Relaxed structures from a DFT study of the bcc Mo(110) / 7.5 C atoms per nm² / CsCl-type NiAl(110) junction

They can include metastable forms and reference structures, such as a clean host or a free molecule. Learned potentials proposed many of the starting structures, and made any amorphous part.

The stack (Al30C5Mo45Ni30), relaxed in r2SCAN under constraints:
110
Lattice="8.3886 0 0 -2.7962 7.9089 0 0 0 33" pbc="T T F"
Mo 0.932 1.318 6.5
Mo 3.728 1.318 6.5
Mo 6.524 1.318 6.5
Mo 0 3.954 6.5
Mo 2.796 3.954 6.5
Mo 5.592 3.954 6.5
Mo -0.932 6.591 6.5
Mo 1.864 6.591 6.5
Mo 4.66 6.591 6.5
Mo 0 0 8.679
Mo 2.796 0 8.679
Mo 5.592 0 8.679
Mo -0.932 2.636 8.679
Mo 1.864 2.636 8.679
Mo 4.66 2.636 8.679
Mo -1.864 5.273 8.679
Mo 0.932 5.273 8.679
Mo 3.728 5.273 8.679
Mo 6.521 1.323 10.815
Mo 5.572 3.966 10.845
Mo 4.636 6.585 10.842
Mo 0.949 1.319 10.877
Mo 3.701 1.332 10.856
Mo 2.801 3.94 10.905
Mo 0.023 3.952 10.868
Mo -0.918 6.594 10.861
Mo 1.875 6.556 10.883
Mo 5.479 0.109 12.941
Mo 7.417 2.746 12.986
Mo -1.884 5.361 12.985
Mo 8.284 0.057 13.053
Mo 4.7 2.665 13.052
Mo 0.048 7.812 13.099
Mo 1.947 2.511 13.196
Mo 1.017 5.138 13.2
Mo 3.788 5.275 13.169
C 0.222 1.693 14.31
C -0.673 4.324 14.294
C -1.556 6.996 14.306
C 3.917 7.127 14.297
Mo 5.86 3.781 15.339
Mo 2.172 6.618 15.349
Mo 6.822 1.06 15.37
Mo 4.11 1.429 15.354
Mo 2.955 3.902 15.403
Mo 1.542 0.703 15.592
Mo 0.432 3.25 15.627
Mo -0.431 5.91 15.622
Mo 5.228 6.279 15.578
C 0.576 7.646 16.457
Ni 6.636 2.428 17.614
Al 5.234 0.42 17.671
Al 4.333 3.087 17.675
Al 3.41 5.674 17.657
Ni 4.753 7.729 17.684
Ni 2.898 1.167 17.845
Ni 5.753 5.045 17.788
Al 0.541 1.775 17.866
Ni 1.969 3.739 17.864
Al -0.373 4.375 17.888
Ni 1.063 6.309 17.854
Al -1.318 7.06 17.863
Al 7.075 1.098 19.798
Ni 4.745 1.747 19.759
Al 6.156 3.714 19.823
Ni 3.832 4.394 19.787
Al 5.214 6.378 19.819
Ni 2.883 7.019 19.753
Ni 1.041 0.452 19.878
Al 2.443 2.427 19.891
Ni 0.115 3.07 19.922
Al 1.511 5.048 19.897
Ni -0.831 5.717 19.876
Al 0.574 7.691 19.875
Al 5.234 0.44 21.865
Ni 2.901 1.096 21.929
Al 0.568 1.75 21.925
Ni 6.633 2.413 21.891
Al 4.307 3.072 21.876
Ni 1.973 3.735 21.936
Al -0.37 4.398 21.921
Ni 5.686 5.052 21.896
Al 3.367 5.718 21.875
Ni 1.031 6.374 21.926
Al -1.302 7.029 21.912
Ni 4.758 7.69 21.892
Ni 1.043 0.442 23.954
Al 7.101 1.101 23.954
Ni 4.771 1.76 23.954
Al 2.441 2.419 23.954
Ni 0.111 3.078 23.954
Al 6.169 3.737 23.954
Ni 3.839 4.396 23.954
Al 1.509 5.056 23.954
Ni -0.821 5.715 23.954
Al 5.237 6.374 23.954
Ni 2.907 7.033 23.954
Al 0.577 7.692 23.954
Al 5.237 0.442 26.009
Ni 2.907 1.101 26.009
Al 0.577 1.76 26.009
Ni 6.635 2.419 26.009
Al 4.305 3.078 26.009
Ni 1.975 3.737 26.009
Al -0.355 4.396 26.009
Ni 5.703 5.056 26.009
Al 3.373 5.715 26.009
Ni 1.043 6.374 26.009
Al -1.287 7.033 26.009
Ni 4.771 7.692 26.009

The stack (Al30C5Mo45Ni30), relaxed in r2SCAN under constraints:
110
Lattice="8.3886 0 0 -2.7962 7.9089 0 0 0 33" pbc="T T F"
Mo 0.932 1.318 6.5
Mo 3.728 1.318 6.5
Mo 6.524 1.318 6.5
Mo 0 3.954 6.5
Mo 2.796 3.954 6.5
Mo 5.592 3.954 6.5
Mo -0.932 6.591 6.5
Mo 1.864 6.591 6.5
Mo 4.66 6.591 6.5
Mo 0 0 8.679
Mo 2.796 0 8.679
Mo 5.592 0 8.679
Mo -0.932 2.636 8.679
Mo 1.864 2.636 8.679
Mo 4.66 2.636 8.679
Mo -1.864 5.273 8.679
Mo 0.932 5.273 8.679
Mo 3.728 5.273 8.679
Mo 0.925 1.334 10.826
Mo -0.018 3.952 10.848
Mo -0.958 6.586 10.832
Mo 3.736 1.316 10.874
Mo 6.505 1.325 10.87
Mo 5.605 3.934 10.901
Mo 2.816 3.958 10.866
Mo 1.876 6.596 10.863
Mo 4.656 6.567 10.871
Mo 8.269 0.079 12.934
Mo 2.682 0.067 13.043
Mo 1.821 2.775 13.01
Mo 0.908 5.369 12.986
Mo 4.722 2.526 13.139
Mo -0.897 2.638 13.097
Mo -1.783 5.304 13.109
Mo 3.83 5.145 13.177
Mo 2.839 7.823 13.178
C 3.016 1.713 14.304
C 2.125 4.384 14.334
C 1.217 6.968 14.291
C -1.691 7.123 14.314
Mo 1.165 1.086 15.335
Mo 6.733 1.283 15.337
Mo 4.971 6.522 15.341
Mo 0.277 3.759 15.387
Mo 5.94 3.981 15.352
Mo 3.304 3.291 15.609
Mo 2.466 5.993 15.617
Mo -0.358 6.279 15.578
Mo 4.106 0.64 15.652
C 5.154 2.372 16.481
Al 8.044 0.417 17.631
Ni 1.049 2.45 17.622
Al 7.085 3.027 17.665
Al 6.203 5.738 17.671
Ni -0.817 7.806 17.684
Ni 4.745 3.835 17.83
Ni 0.101 4.985 17.79
Ni 5.696 1.016 17.852
Al 3.353 1.819 17.9
Al 2.396 4.429 17.855
Ni 3.826 6.394 17.854
Al 1.432 7.004 17.878
Al 1.468 1.117 19.801
Ni 7.517 1.739 19.753
Al 0.538 3.712 19.826
Ni 6.596 4.394 19.758
Al -0.399 6.382 19.812
Ni 5.674 7.049 19.772
Ni 3.815 0.461 19.874
Al 5.223 2.431 19.872
Ni 2.896 3.103 19.889
Al 4.288 5.079 19.886
Ni 1.937 5.705 19.903
Al 3.346 7.68 19.895
Al 8.007 0.45 21.872
Ni 5.674 1.105 21.926
Al 3.342 1.765 21.912
Ni 1.013 2.42 21.897
Al 7.078 3.081 21.865
Ni 4.752 3.746 21.922
Al 2.41 4.398 21.923
Ni 0.079 5.056 21.895
Al 6.148 5.722 21.87
Ni 3.808 6.378 21.934
Al 1.469 7.039 21.915
Ni -0.86 7.699 21.882
Ni 3.819 0.45 23.951
Al 1.488 1.109 23.951
Ni 7.547 1.768 23.951
Al 5.217 2.427 23.951
Ni 2.886 3.086 23.951
Al 0.556 3.745 23.951
Ni 6.615 4.404 23.951
Al 4.285 5.063 23.951
Ni 1.954 5.722 23.951
Al -0.376 6.381 23.951
Ni 5.683 7.041 23.951
Al 3.353 7.7 23.951
Al 8.013 0.45 26.006
Ni 5.683 1.109 26.006
Al 3.353 1.768 26.006
Ni 1.022 2.427 26.006
Al 7.081 3.086 26.006
Ni 4.751 3.745 26.006
Al 2.42 4.404 26.006
Ni 0.09 5.063 26.006
Al 6.149 5.722 26.006
Ni 3.819 6.381 26.006
Al 1.488 7.041 26.006
Ni -0.842 7.7 26.006

The stack (Al30C5Mo45Ni30), relaxed in r2SCAN under constraints:
110
Lattice="8.3886 0 0 -2.7962 7.9089 0 0 0 33" pbc="T T F"
Mo 0.932 1.318 6.5
Mo 3.728 1.318 6.5
Mo 6.524 1.318 6.5
Mo 0 3.954 6.5
Mo 2.796 3.954 6.5
Mo 5.592 3.954 6.5
Mo -0.932 6.591 6.5
Mo 1.864 6.591 6.5
Mo 4.66 6.591 6.5
Mo 0 0 8.679
Mo 2.796 0 8.679
Mo 5.592 0 8.679
Mo -0.932 2.636 8.679
Mo 1.864 2.636 8.679
Mo 4.66 2.636 8.679
Mo -1.864 5.273 8.679
Mo 0.932 5.273 8.679
Mo 3.728 5.273 8.679
Mo 0.921 1.316 10.849
Mo 2.8 3.959 10.835
Mo -0.947 6.595 10.848
Mo 1.851 6.628 10.83
Mo 3.74 1.343 10.856
Mo 6.543 1.292 10.91
Mo 5.606 3.93 10.894
Mo -0.028 3.961 10.852
Mo 4.687 6.57 10.878
Mo 2.727 0.214 13.009
Mo 1.777 2.835 13.007
Mo 3.631 5.255 12.989
Mo 0.816 5.444 13.002
Mo -0.867 2.541 13.103
Mo 6.525 5.137 13.138
Mo -2.747 7.826 13.095
Mo 2.802 7.786 13.088
Mo 4.756 2.541 13.187
C 2.103 4.497 14.319
C 1.051 7.084 14.35
C 2.993 1.855 14.352
C 4.922 4.4 14.35
Mo 6.736 0.872 15.306
Mo 1.135 1.21 15.3
Mo -0.735 6.438 15.33
Mo 0.38 3.958 15.412
Mo 4.991 6.291 15.362
Mo 6.195 3.445 15.628
Mo 3.412 3.508 15.583
Mo 2.362 6.15 15.6
Mo 4.158 0.8 15.656
C -0.459 2.217 16.403
Al 2.202 0.124 17.656
Ni -0.141 0.696 17.659
Al 1.272 2.73 17.711
Al 0.344 5.484 17.706
Ni -2.036 6.057 17.701
Al 5.883 1.521 17.796
Al 4.912 4.146 17.83
Ni 2.571 4.699 17.824
Al 3.961 6.74 17.781
Ni 3.556 2.117 17.886
Ni -1.036 3.526 17.879
Ni 1.689 7.443 17.924
Ni 6.391 0.157 19.827
Ni 1.702 1.442 19.792
Al -0.606 2.107 19.83
Ni 0.761 4.088 19.79
Ni -0.161 6.755 19.818
Al -2.481 7.391 19.793
Al 4.046 0.825 19.904
Ni 5.469 2.804 19.863
Al 3.105 3.443 19.884
Al -1.55 4.795 19.857
Ni 4.517 5.435 19.862
Al 2.173 6.072 19.873
Al 2.177 0.157 21.89
Ni -0.146 0.805 21.873
Al 5.914 1.469 21.904
Ni 3.577 2.133 21.948
Al 1.243 2.783 21.88
Ni -1.081 3.449 21.891
Al 4.978 4.113 21.908
Ni 2.637 4.762 21.921
Al 0.314 5.422 21.886
Ni -2.006 6.098 21.896
Al 4.042 6.746 21.899
Ni 1.707 7.4 21.935
Ni 6.372 0.152 23.954
Al 4.042 0.811 23.954
Ni 1.712 1.47 23.954
Al -0.619 2.129 23.954
Ni 5.44 2.788 23.954
Al 3.11 3.447 23.954
Ni 0.779 4.106 23.954
Al -1.551 4.765 23.954
Ni 4.508 5.425 23.954
Al 2.178 6.084 23.954
Ni -0.153 6.743 23.954
Al -2.483 7.402 23.954
Al 2.178 0.152 26.009
Ni -0.153 0.811 26.009
Al 5.906 1.47 26.009
Ni 3.576 2.129 26.009
Al 1.246 2.788 26.009
Ni -1.085 3.447 26.009
Al 4.974 4.106 26.009
Ni 2.644 4.765 26.009
Al 0.313 5.425 26.009
Ni -2.017 6.084 26.009
Al 4.042 6.743 26.009
Ni 1.712 7.402 26.009

The stack (Al30C5Mo45Ni30), relaxed in r2SCAN under constraints:
110
Lattice="8.3886 0 0 -2.7962 7.9089 0 0 0 33" pbc="T T F"
Mo 0.932 1.318 6.5
Mo 3.728 1.318 6.5
Mo 6.524 1.318 6.5
Mo 0 3.954 6.5
Mo 2.796 3.954 6.5
Mo 5.592 3.954 6.5
Mo -0.932 6.591 6.5
Mo 1.864 6.591 6.5
Mo 4.66 6.591 6.5
Mo 0 0 8.679
Mo 2.796 0 8.679
Mo 5.592 0 8.679
Mo -0.932 2.636 8.679
Mo 1.864 2.636 8.679
Mo 4.66 2.636 8.679
Mo -1.864 5.273 8.679
Mo 0.932 5.273 8.679
Mo 3.728 5.273 8.679
Mo 6.524 1.329 10.806
Mo 0.951 1.316 10.864
Mo 3.691 1.339 10.859
Mo 2.803 3.946 10.893
Mo 0.024 3.956 10.872
Mo 5.559 3.982 10.853
Mo -0.929 6.587 10.874
Mo 1.866 6.563 10.871
Mo 4.661 6.58 10.855
Mo 5.472 0.114 12.913
Mo 7.358 2.723 12.923
Mo 4.702 2.671 13.041
Mo 8.298 0.05 13.055
Mo 1.011 5.196 13.13
Mo -1.777 5.253 13.09
Mo 0.051 7.826 13.1
Mo 1.876 2.571 13.189
Mo 3.778 5.301 13.167
C 0.179 1.723 14.264
C -1.565 7.001 14.292
C 3.92 7.158 14.282
Mo 6.751 1.132 15.305
Mo 3.993 1.407 15.283
Mo 2.985 3.912 15.31
Mo 5.804 3.823 15.371
Mo 2.18 6.698 15.389
Mo 0.179 3.323 15.548
Mo 1.471 0.752 15.555
Mo -0.396 5.939 15.6
Mo 5.222 6.286 15.556
C 1.403 4.908 16.317
C 0.501 7.715 16.46
Al 5.2 0.478 17.645
Ni 6.62 2.476 17.63
Al 4.293 3.098 17.631
Ni 4.71 7.768 17.632
Al 3.386 5.702 17.657
Ni 2.841 1.195 17.838
Al 0.492 1.801 17.813
Ni 1.924 3.726 17.823
Ni 5.696 5.069 17.808
Ni 1.034 6.359 17.835
Al -1.367 7.083 17.825
Al -0.426 4.426 17.887
Ni 4.715 1.781 19.736
Ni 2.841 7.049 19.738
Al 7.036 1.122 19.774
Al 6.114 3.746 19.82
Ni 3.791 4.421 19.759
Al 5.17 6.413 19.805
Ni 0.999 0.48 19.854
Al 2.401 2.451 19.875
Ni 0.068 3.092 19.87
Al 1.469 5.072 19.872
Ni -0.878 5.758 19.859
Al 0.533 7.725 19.859
Al 5.19 0.468 21.844
Ni 2.857 1.126 21.911
Al 0.523 1.784 21.897
Ni 6.584 2.438 21.87
Al 4.262 3.103 21.854
Ni 1.931 3.763 21.908
Al -0.411 4.422 21.893
Ni 5.647 5.083 21.889
Al 3.324 5.745 21.851
Ni 0.985 6.402 21.901
Al -1.346 7.06 21.893
Ni 4.716 7.72 21.871
Ni 0.998 0.47 23.932
Al 7.057 1.129 23.932
Ni 4.726 1.788 23.932
Al 2.396 2.447 23.932
Ni 0.066 3.106 23.932
Al 6.125 3.765 23.932
Ni 3.794 4.424 23.932
Al 1.464 5.083 23.932
Ni -0.866 5.742 23.932
Al 5.192 6.402 23.932
Ni 2.862 7.061 23.932
Al 0.532 7.72 23.932
Al 5.192 0.47 25.987
Ni 2.862 1.129 25.987
Al 0.532 1.788 25.987
Ni 6.591 2.447 25.987
Al 4.26 3.106 25.987
Ni 1.93 3.765 25.987
Al -0.4 4.424 25.987
Ni 5.658 5.083 25.987
Al 3.328 5.742 25.987
Ni 0.998 6.402 25.987
Al -1.332 7.061 25.987
Ni 4.726 7.72 25.987

The stack (Al30C5Mo45Ni30), relaxed in r2SCAN under constraints:
110
Lattice="8.3886 0 0 -2.7962 7.9089 0 0 0 33" pbc="T T F"
Mo 0.932 1.318 6.5
Mo 3.728 1.318 6.5
Mo 6.524 1.318 6.5
Mo 0 3.954 6.5
Mo 2.796 3.954 6.5
Mo 5.592 3.954 6.5
Mo -0.932 6.591 6.5
Mo 1.864 6.591 6.5
Mo 4.66 6.591 6.5
Mo 0 0 8.679
Mo 2.796 0 8.679
Mo 5.592 0 8.679
Mo -0.932 2.636 8.679
Mo 1.864 2.636 8.679
Mo 4.66 2.636 8.679
Mo -1.864 5.273 8.679
Mo 0.932 5.273 8.679
Mo 3.728 5.273 8.679
Mo 6.516 1.32 10.814
Mo 5.576 3.971 10.813
Mo 4.686 6.584 10.848
Mo 3.714 1.285 10.881
Mo 0.944 1.353 10.876
Mo 2.79 3.916 10.869
Mo 0.015 3.996 10.877
Mo -0.937 6.623 10.899
Mo 1.861 6.557 10.871
Mo 7.324 2.825 12.925
Mo -0.072 0.226 13.021
Mo 4.705 2.425 13.017
Mo 3.811 5.06 13.007
Mo 2.89 7.684 13.016
Mo 0.956 5.303 13.145
Mo -1.829 5.357 13.107
Mo 2.809 0.004 13.227
Mo 1.804 2.68 13.256
C 4.585 0.851 14.356
C 0.064 1.878 14.355
C 3.604 3.495 14.379
C 2.736 6.13 14.396
C -1.76 7.077 14.351
Mo 6.536 1.377 15.248
Mo 5.53 4.067 15.305
Mo 4.682 6.604 15.29
Mo -0.094 3.588 15.512
Mo 1.189 0.797 15.622
Mo 2.394 4.545 15.637
Mo 3.526 1.933 15.695
Mo -0.656 6.027 15.683
Mo 1.611 7.211 15.704
Al 6.8 0.015 17.633
Al 5.881 2.67 17.639
Ni -0.199 1.957 17.713
Al 4.933 5.322 17.696
Ni -1.175 4.646 17.824
Ni -2.063 7.273 17.779
Ni 4.541 0.732 17.898
Ni 3.57 3.389 17.854
Al 1.169 3.984 17.905
Ni 2.638 5.97 17.863
Al 2.178 1.375 17.983
Al 0.298 6.665 18.01
Al 0.265 0.694 19.845
Ni 6.342 1.353 19.809
Al -0.67 3.313 19.846
Ni 5.408 3.995 19.816
Ni 4.472 6.636 19.817
Al 4.013 2.031 19.911
Al 3.07 4.66 19.903
Al -1.602 5.97 19.877
Al 2.147 7.289 19.917
Ni 2.597 0.046 20.006
Ni 1.658 2.682 19.97
Ni 0.725 5.291 19.979
Al 6.793 0.039 21.92
Ni -0.215 2.008 21.929
Al 5.863 2.671 21.918
Ni -1.142 4.64 21.937
Al 4.933 5.313 21.921
Ni -2.073 7.288 21.938
Ni 4.469 0.699 21.974
Al 2.128 1.364 21.983
Ni 3.546 3.343 21.963
Al 1.197 3.988 21.982
Ni 2.611 5.971 21.971
Al 0.266 6.622 21.984
Ni 2.598 0.037 24.004
Al 0.267 0.696 24.004
Ni 6.326 1.356 24.004
Al 3.996 2.015 24.004
Ni 1.666 2.674 24.004
Al -0.665 3.333 24.004
Ni 5.394 3.992 24.004
Al 3.064 4.651 24.004
Ni 0.733 5.31 24.004
Al -1.597 5.969 24.004
Ni 4.462 6.628 24.004
Al 2.132 7.287 24.004
Al 6.792 0.037 26.059
Ni 4.462 0.696 26.059
Al 2.132 1.356 26.059
Ni -0.199 2.015 26.059
Al 5.86 2.674 26.059
Ni 3.53 3.333 26.059
Al 1.2 3.992 26.059
Ni -1.131 4.651 26.059
Al 4.928 5.31 26.059
Ni 2.598 5.969 26.059
Al 0.267 6.628 26.059
Ni -2.063 7.287 26.059

The stack (Al30C5Mo45Ni30), relaxed in r2SCAN under constraints:
110
Lattice="8.3886 0 0 -2.7962 7.9089 0 0 0 33" pbc="T T F"
Mo 0.932 1.318 6.5
Mo 3.728 1.318 6.5
Mo 6.524 1.318 6.5
Mo 0 3.954 6.5
Mo 2.796 3.954 6.5
Mo 5.592 3.954 6.5
Mo -0.932 6.591 6.5
Mo 1.864 6.591 6.5
Mo 4.66 6.591 6.5
Mo 0 0 8.679
Mo 2.796 0 8.679
Mo 5.592 0 8.679
Mo -0.932 2.636 8.679
Mo 1.864 2.636 8.679
Mo 4.66 2.636 8.679
Mo -1.864 5.273 8.679
Mo 0.932 5.273 8.679
Mo 3.728 5.273 8.679
Mo 6.527 1.331 10.818
Mo 0.952 1.319 10.86
Mo 3.699 1.338 10.862
Mo 0.018 3.944 10.866
Mo 2.803 3.948 10.9
Mo 5.561 3.981 10.854
Mo -0.919 6.584 10.879
Mo 1.871 6.565 10.861
Mo 4.661 6.585 10.851
Mo 5.454 0.091 12.925
Mo 7.372 2.735 12.929
Mo 4.708 2.665 13.047
Mo 8.292 0.047 13.052
Mo -1.786 5.27 13.082
Mo 3.835 5.308 13.143
Mo 0.031 7.826 13.095
Mo 1.879 2.515 13.158
Mo 1.044 5.177 13.189
C 0.193 1.711 14.26
C -1.576 7.013 14.322
C 3.929 7.177 14.272
Mo 6.773 1.142 15.327
Mo 4.011 1.426 15.299
Mo 3.034 3.923 15.304
C 1.26 4.909 15.291
Mo 5.843 3.826 15.407
Mo 2.183 6.746 15.386
Mo 1.486 0.778 15.573
Mo 0.146 3.251 15.598
Mo -0.437 5.971 15.625
Mo 5.191 6.296 15.568
C 0.508 7.697 16.475
Al 4.291 3.147 17.637
Al 5.212 0.516 17.659
Ni 6.623 2.505 17.662
Al 3.359 5.736 17.666
Ni 4.712 7.786 17.656
Ni 2.859 1.211 17.849
Al 0.508 1.838 17.842
Ni 1.926 3.775 17.844
Ni 5.699 5.128 17.824
Al -0.419 4.467 17.905
Ni 1.011 6.445 17.915
Al -1.369 7.126 17.855
Ni 4.717 1.83 19.73
Al 7.038 1.166 19.795
Al 6.119 3.792 19.833
Ni 3.794 4.461 19.779
Al 5.169 6.455 19.824
Ni 2.842 7.098 19.761
Ni 1 0.527 19.879
Al 2.405 2.497 19.88
Ni 0.073 3.132 19.902
Al 1.473 5.113 19.88
Ni -0.875 5.804 19.887
Al 0.532 7.777 19.899
Al 5.19 0.516 21.865
Ni 2.857 1.174 21.934
Al 0.524 1.825 21.922
Ni 6.59 2.485 21.892
Al 4.265 3.145 21.869
Ni 1.931 3.806 21.921
Al -0.411 4.467 21.915
Ni 5.648 5.126 21.903
Al 3.324 5.788 21.871
Ni 0.986 6.442 21.924
Al -1.347 7.106 21.917
Ni 4.711 7.764 21.887
Ni 0.998 0.514 23.952
Al 7.056 1.173 23.952
Ni 4.726 1.832 23.952
Al 2.396 2.491 23.952
Ni 0.066 3.15 23.952
Al 6.124 3.81 23.952
Ni 3.794 4.469 23.952
Al 1.464 5.128 23.952
Ni -0.867 5.787 23.952
Al 5.192 6.446 23.952
Ni 2.862 7.105 23.952
Al 0.532 7.764 23.952
Al 5.192 0.514 26.007
Ni 2.862 1.173 26.007
Al 0.532 1.832 26.007
Ni 6.59 2.491 26.007
Al 4.26 3.15 26.007
Ni 1.93 3.81 26.007
Al -0.4 4.469 26.007
Ni 5.658 5.128 26.007
Al 3.328 5.787 26.007
Ni 0.998 6.446 26.007
Al -1.333 7.105 26.007
Ni 4.726 7.764 26.007

The stack (Al30C5Mo45Ni30), relaxed in r2SCAN under constraints:
110
Lattice="8.3886 0 0 -2.7962 7.9089 0 0 0 33" pbc="T T F"
Mo 0.932 1.318 6.5
Mo 3.728 1.318 6.5
Mo 6.524 1.318 6.5
Mo 0 3.954 6.5
Mo 2.796 3.954 6.5
Mo 5.592 3.954 6.5
Mo -0.932 6.591 6.5
Mo 1.864 6.591 6.5
Mo 4.66 6.591 6.5
Mo 0 0 8.679
Mo 2.796 0 8.679
Mo 5.592 0 8.679
Mo -0.932 2.636 8.679
Mo 1.864 2.636 8.679
Mo 4.66 2.636 8.679
Mo -1.864 5.273 8.679
Mo 0.932 5.273 8.679
Mo 3.728 5.273 8.679
Mo 0.923 1.338 10.813
Mo 0.018 3.97 10.83
Mo 5.571 3.963 10.847
Mo 3.739 1.298 10.899
Mo 6.502 1.307 10.858
Mo 2.825 3.935 10.882
Mo -0.951 6.619 10.852
Mo 1.885 6.582 10.867
Mo 4.667 6.575 10.898
Mo 7.371 2.794 12.903
Mo 2.745 0.007 13.025
Mo 8.322 0.167 13.028
Mo 0.927 5.294 13.001
Mo 1.859 2.605 13.081
Mo -1.825 5.345 13.09
Mo 2.807 7.758 13.141
Mo 4.754 2.519 13.181
Mo 3.819 5.109 13.151
C 0.175 1.894 14.301
C 2.144 4.279 14.326
C 1.257 6.889 14.314
C -1.63 7.113 14.333
Mo 6.807 1.28 15.305
C 5.036 2.345 15.343
Mo 0.334 3.659 15.431
Mo 5.973 4.131 15.352
Mo 4.982 6.575 15.367
Mo 4.152 0.539 15.638
Mo 1.51 0.96 15.553
Mo 3.198 3.13 15.622
Mo 2.519 5.866 15.629
Mo -0.333 6.224 15.603
Al 8.061 0.361 17.635
Ni 1.032 2.411 17.718
Al 7.065 2.965 17.661
Al 6.162 5.635 17.698
Ni 5.694 0.954 17.846
Ni 0.079 4.946 17.807
Ni -0.795 7.585 17.818
Al 3.322 1.686 17.918
Ni 4.733 3.706 17.858
Al 2.404 4.342 17.858
Ni 3.837 6.318 17.857
Al 1.473 6.93 17.871
Al 1.482 1.031 19.839
Ni 7.538 1.665 19.757
Al 5.227 2.336 19.847
Al 0.548 3.642 19.849
Ni 6.603 4.302 19.791
Ni 5.682 6.96 19.782
Ni 3.833 0.353 19.908
Ni 2.898 3.024 19.905
Al 4.301 4.989 19.883
Ni 1.969 5.632 19.916
Al -0.382 6.28 19.867
Al 3.366 7.611 19.89
Al 8.019 0.367 21.884
Ni 5.684 1.022 21.928
Al 3.355 1.68 21.927
Ni 1.025 2.339 21.915
Al 7.087 2.992 21.881
Ni 4.762 3.655 21.922
Al 2.425 4.316 21.939
Ni 0.091 4.967 21.922
Al 6.156 5.635 21.889
Ni 3.827 6.296 21.937
Al 1.488 6.951 21.937
Ni -0.846 7.613 21.916
Ni 3.83 0.364 23.968
Al 1.5 1.023 23.968
Ni 7.558 1.682 23.968
Al 5.228 2.341 23.968
Ni 2.898 3 23.968
Al 0.568 3.659 23.968
Ni 6.626 4.318 23.968
Al 4.296 4.977 23.968
Ni 1.966 5.636 23.968
Al -0.364 6.295 23.968
Ni 5.694 6.955 23.968
Al 3.364 7.614 23.968
Al 8.024 0.364 26.023
Ni 5.694 1.023 26.023
Al 3.364 1.682 26.023
Ni 1.034 2.341 26.023
Al 7.092 3 26.023
Ni 4.762 3.659 26.023
Al 2.432 4.318 26.023
Ni 0.102 4.977 26.023
Al 6.16 5.636 26.023
Ni 3.83 6.295 26.023
Al 1.5 6.955 26.023
Ni -0.83 7.614 26.023

The stack (Al30C5Mo45Ni30), relaxed in r2SCAN under constraints:
110
Lattice="8.3886 0 0 -2.7962 7.9089 0 0 0 33" pbc="T T F"
Mo 0.932 1.318 6.5
Mo 3.728 1.318 6.5
Mo 6.524 1.318 6.5
Mo 0 3.954 6.5
Mo 2.796 3.954 6.5
Mo 5.592 3.954 6.5
Mo -0.932 6.591 6.5
Mo 1.864 6.591 6.5
Mo 4.66 6.591 6.5
Mo 0 0 8.679
Mo 2.796 0 8.679
Mo 5.592 0 8.679
Mo -0.932 2.636 8.679
Mo 1.864 2.636 8.679
Mo 4.66 2.636 8.679
Mo -1.864 5.273 8.679
Mo 0.932 5.273 8.679
Mo 3.728 5.273 8.679
Mo 3.721 1.324 10.84
Mo 5.594 3.947 10.832
Mo 1.883 6.563 10.846
Mo 4.676 6.589 10.844
Mo 0.913 1.343 10.905
Mo 6.547 1.311 10.87
Mo 0.016 3.948 10.88
Mo 2.779 3.954 10.887
Mo -0.937 6.619 10.859
Mo -1.762 5.243 12.933
Mo 2.863 0.029 12.995
Mo 4.682 2.514 13.006
Mo 2.836 7.816 13.002
Mo 7.362 2.702 13.134
Mo 3.818 5.184 13.081
Mo 0.897 5.357 13.129
Mo -0.02 0.066 13.174
Mo 1.765 2.706 13.19
C 5.398 6.098 14.309
C 2.499 6.15 14.345
C 1.584 0.864 14.377
C 4.398 0.885 14.364
C 3.483 3.513 14.389
Mo 6.128 1.553 15.387
Mo -0.335 4.134 15.397
Mo 5.297 4.23 15.353
Mo -1.303 6.844 15.378
Mo 3.065 1.867 15.631
Mo 4.072 6.917 15.572
Mo 0.29 1.668 15.703
Mo 2.237 4.532 15.679
Mo 1.27 7.147 15.654
Al 5.335 2.82 17.711
Ni -1.631 4.821 17.675
Al 4.438 5.411 17.749
Ni -2.569 7.434 17.725
Al 6.308 0.227 17.847
Ni 4.018 0.818 17.865
Al 1.669 1.472 17.944
Ni -0.743 2.206 17.896
Ni 3.056 3.454 17.905
Al 0.725 4.12 17.87
Ni 2.19 6.136 17.865
Al -0.209 6.753 17.862
Al -2.104 6.109 19.822
Ni 2.087 0.154 19.94
Al -0.237 0.827 19.874
Ni 5.828 1.534 19.872
Al 3.492 2.147 19.916
Ni 1.134 2.813 19.948
Al -1.184 3.515 19.872
Ni 4.886 4.133 19.856
Al 2.559 4.786 19.91
Ni 0.222 5.456 19.91
Ni 3.973 6.755 19.873
Al 1.643 7.43 19.909
Al 6.295 0.182 21.935
Ni -0.707 2.16 21.937
Al 5.356 2.822 21.942
Ni -1.649 4.797 21.934
Al 4.425 5.45 21.935
Ni -2.572 7.416 21.934
Ni 3.972 0.841 21.962
Al 1.626 1.492 21.963
Ni 3.025 3.476 21.976
Al 0.69 4.141 21.961
Ni 2.104 6.113 21.969
Al -0.234 6.766 21.96
Ni 2.101 0.183 24.001
Al -0.229 0.842 24.001
Ni 5.829 1.501 24.001
Al 3.499 2.16 24.001
Ni 1.169 2.819 24.001
Al -1.162 3.478 24.001
Ni 4.897 4.137 24.001
Al 2.567 4.797 24.001
Ni 0.237 5.456 24.001
Al -2.094 6.115 24.001
Ni 3.965 6.774 24.001
Al 1.635 7.433 24.001
Al 6.295 0.183 26.055
Ni 3.965 0.842 26.055
Al 1.635 1.501 26.055
Ni -0.695 2.16 26.055
Al 5.363 2.819 26.055
Ni 3.033 3.478 26.055
Al 0.703 4.137 26.055
Ni -1.628 4.797 26.055
Al 4.431 5.456 26.055
Ni 2.101 6.115 26.055
Al -0.229 6.774 26.055
Ni -2.56 7.433 26.055
